Relaxed structures: Pm-3n W(110) on Im-3m Fe(110)

1 cell of W(110) on 6 of Fe(110), with [001] along [1-1-1]; the film is strained by −1.8% and −1.8% in the plane and +1.7% along its normal. The learned potential PET-MAD placed the film on the substrate, for up to three pairs of terminations. DFT then relaxed up to 6 Å on each side of the interface, with the rest of the substrate held and the rest of the film rigid, and the same atoms of each slab alone.

The interface (Fe36W32), relaxed in r2SCAN+rVV10:
68
Lattice="-4.9449 0 0 0 -6.9932 0 0 0 38.4" pbc="T T F"
Fe -4.121 -5.828 6.576
Fe -1.648 -5.828 6.576
Fe -2.472 -3.497 6.576
Fe 0 -3.497 6.576
Fe -3.297 -1.165 6.576
Fe -0.824 -1.165 6.576
Fe -3.297 -4.662 8.595
Fe -0.824 -4.662 8.595
Fe -4.121 -2.331 8.595
Fe -1.648 -2.331 8.595
Fe -2.472 0 8.595
Fe 0 0 8.595
Fe -4.121 -5.828 10.614
Fe -1.648 -5.828 10.614
Fe -2.472 -3.497 10.614
Fe 0 -3.497 10.614
Fe -3.297 -1.165 10.614
Fe -0.824 -1.165 10.614
Fe -2.47 -6.99 12.632
Fe -3.311 -4.665 12.623
Fe -0.839 -4.671 12.631
Fe -4.105 -2.33 12.624
Fe -1.633 -2.323 12.631
Fe -0.003 -0.006 12.631
Fe -4.181 -5.865 14.646
Fe -2.464 -3.502 14.601
Fe -0.007 -3.494 14.601
Fe -3.235 -1.132 14.649
Fe -1.695 -5.859 14.679
Fe -0.776 -1.14 14.679
Fe -3.446 -4.693 16.537
Fe -3.967 -2.308 16.541
Fe -0.888 -4.696 16.625
Fe -1.576 -2.307 16.635
Fe -2.466 -6.93 16.941
Fe -0.009 -0.07 16.921
W -2.44 -4.149 18.62
W -0.011 -2.9 18.621
W -4.913 -5.478 19.124
W -2.482 -1.569 19.127
W -2.454 -6.125 20.27
W -4.941 -0.923 20.27
W -3.698 -3.525 21.142
W -1.226 -3.524 21.134
W -4.933 -6.117 22.005
W -2.461 -0.932 22.005
W -2.46 -5.277 22.959
W -4.935 -1.772 22.959
W -4.934 -4.392 23.86
W -2.461 -2.657 23.86
W -3.696 -0.025 24.769
W -1.226 -0.029 24.774
W -2.461 -4.391 25.683
W -4.934 -2.657 25.683
W -4.934 -5.272 26.582
W -2.461 -1.776 26.582
W -2.461 -6.147 27.489
W -4.934 -0.902 27.489
W -3.697 -3.523 28.383
W -1.225 -3.525 28.386
W -4.932 -6.107 29.267
W -2.461 -0.942 29.269
W -2.46 -5.24 30.26
W -4.929 -1.811 30.261
W -4.932 -4.338 31.091
W -2.456 -2.718 31.09
W -3.691 -0.028 31.781
W -1.218 -0.031 31.781

The strained slab of Pm-3n W(110) alone (W32), relaxed in r2SCAN+rVV10:
32
Lattice="-4.9449 0 0 0 -6.9932 0 0 0 26.88" pbc="T T F"
W -2.463 -4.147 6.813
W -4.935 -2.913 6.813
W -4.935 -5.342 7.478
W -2.463 -1.718 7.477
W -2.463 -6.14 8.443
W -4.936 -0.919 8.442
W -3.699 -3.529 9.361
W -1.227 -3.53 9.361
W -4.935 -6.146 10.236
W -2.463 -0.915 10.236
W -2.462 -5.28 11.169
W -4.936 -1.78 11.169
W -4.935 -4.398 12.076
W -2.463 -2.663 12.076
W -3.698 -0.031 12.985
W -1.228 -0.035 12.989
W -2.463 -4.397 13.899
W -4.935 -2.663 13.899
W -4.936 -5.278 14.797
W -2.463 -1.782 14.797
W -2.463 -6.153 15.705
W -4.936 -0.908 15.705
W -3.699 -3.529 16.598
W -1.226 -3.531 16.601
W -4.934 -6.113 17.483
W -2.463 -0.948 17.484
W -2.462 -5.246 18.475
W -4.931 -1.817 18.477
W -4.934 -4.344 19.306
W -2.458 -2.724 19.305
W -3.693 -0.034 19.996
W -1.22 -0.037 19.997

The interface (Fe36W32), relaxed in r2SCAN+rVV10:
68
Lattice="-4.9449 0 0 0 -6.9932 0 0 0 40.32" pbc="T T F"
Fe -4.121 -5.828 7.282
Fe -1.648 -5.828 7.282
Fe -2.472 -3.497 7.282
Fe 0 -3.497 7.282
Fe -3.297 -1.165 7.282
Fe -0.824 -1.165 7.282
Fe -3.297 -4.662 9.3
Fe -0.824 -4.662 9.3
Fe -4.121 -2.331 9.3
Fe -1.648 -2.331 9.3
Fe -2.472 0 9.3
Fe 0 0 9.3
Fe -4.121 -5.828 11.319
Fe -1.648 -5.828 11.319
Fe -2.472 -3.497 11.319
Fe 0 -3.497 11.319
Fe -3.297 -1.165 11.319
Fe -0.824 -1.165 11.319
Fe -3.293 -4.649 13.332
Fe -0.813 -4.633 13.317
Fe -4.089 -2.298 13.34
Fe -2.527 -0.039 13.29
Fe -0.024 -6.989 13.356
Fe -1.623 -2.312 13.35
Fe -1.706 -5.958 15.133
Fe -4.849 -3.343 15.336
Fe -4.09 -5.726 15.403
Fe -2.453 -3.425 15.357
Fe -3.382 -1.169 15.531
Fe -0.905 -1.183 15.481
Fe -1.066 -4.652 16.761
Fe -4.903 -6.887 17.4
Fe -2.454 -6.844 17.372
Fe -3.624 -4.085 17.688
Fe -1.215 -2.526 17.813
Fe -3.666 -1.669 18.75
W -1.216 -5.141 18.953
W -3.69 -5.928 19.648
W -1.196 -0.834 19.633
W -4.908 -3.323 20.586
W -2.445 -3.32 20.582
W -3.675 -0.732 21.422
W -1.204 -6.002 21.474
W -3.676 -5.091 22.376
W -1.201 -1.596 22.388
W -1.204 -4.215 23.278
W -3.674 -2.47 23.277
W -4.907 -6.845 24.182
W -2.44 -6.845 24.183
W -3.673 -4.212 25.11
W -1.2 -2.477 25.11
W -1.201 -5.093 26.009
W -3.673 -1.597 26.008
W -3.673 -5.974 26.908
W -1.2 -0.716 26.908
W -2.435 -3.351 27.833
W -4.91 -3.348 27.83
W -1.201 -5.942 28.717
W -3.675 -0.74 28.705
W -3.671 -5.104 29.565
W -1.198 -1.615 29.605
W -3.669 -2.505 30.552
W -1.199 -4.221 30.681
W -4.902 -6.855 31.289
W -2.433 -6.858 31.287
W -3.668 -4.378 32.181
W -1.191 -2.225 32.345
W -3.667 -1.798 33.036

The strained slab of Pm-3n W(110) alone (W32), relaxed in r2SCAN+rVV10:
32
Lattice="-4.9449 0 0 0 -6.9932 0 0 0 28" pbc="T T F"
W -1.591 -5.59 6.913
W -4.062 -6.065 7.664
W -1.603 -1.224 7.799
W -2.811 -3.704 8.658
W -0.365 -3.706 8.66
W -4.063 -1.103 9.263
W -1.589 -6.369 9.422
W -4.06 -5.452 10.379
W -1.589 -1.949 10.419
W -4.06 -2.794 11.245
W -1.587 -4.579 11.272
W -2.83 -0.21 12.176
W -0.346 -0.21 12.176
W -4.06 -4.559 13.1
W -1.587 -2.825 13.1
W -1.588 -5.44 13.999
W -4.06 -1.944 13.998
W -4.06 -6.321 14.898
W -1.587 -1.063 14.898
W -2.822 -3.699 15.823
W -0.352 -3.696 15.821
W -1.588 -6.289 16.708
W -4.062 -1.087 16.695
W -4.059 -5.451 17.555
W -1.585 -1.962 17.595
W -4.056 -2.853 18.542
W -1.586 -4.569 18.671
W -2.82 -0.213 19.277
W -0.344 -0.209 19.279
W -4.056 -4.725 20.171
W -1.578 -2.572 20.335
W -4.054 -2.146 21.026
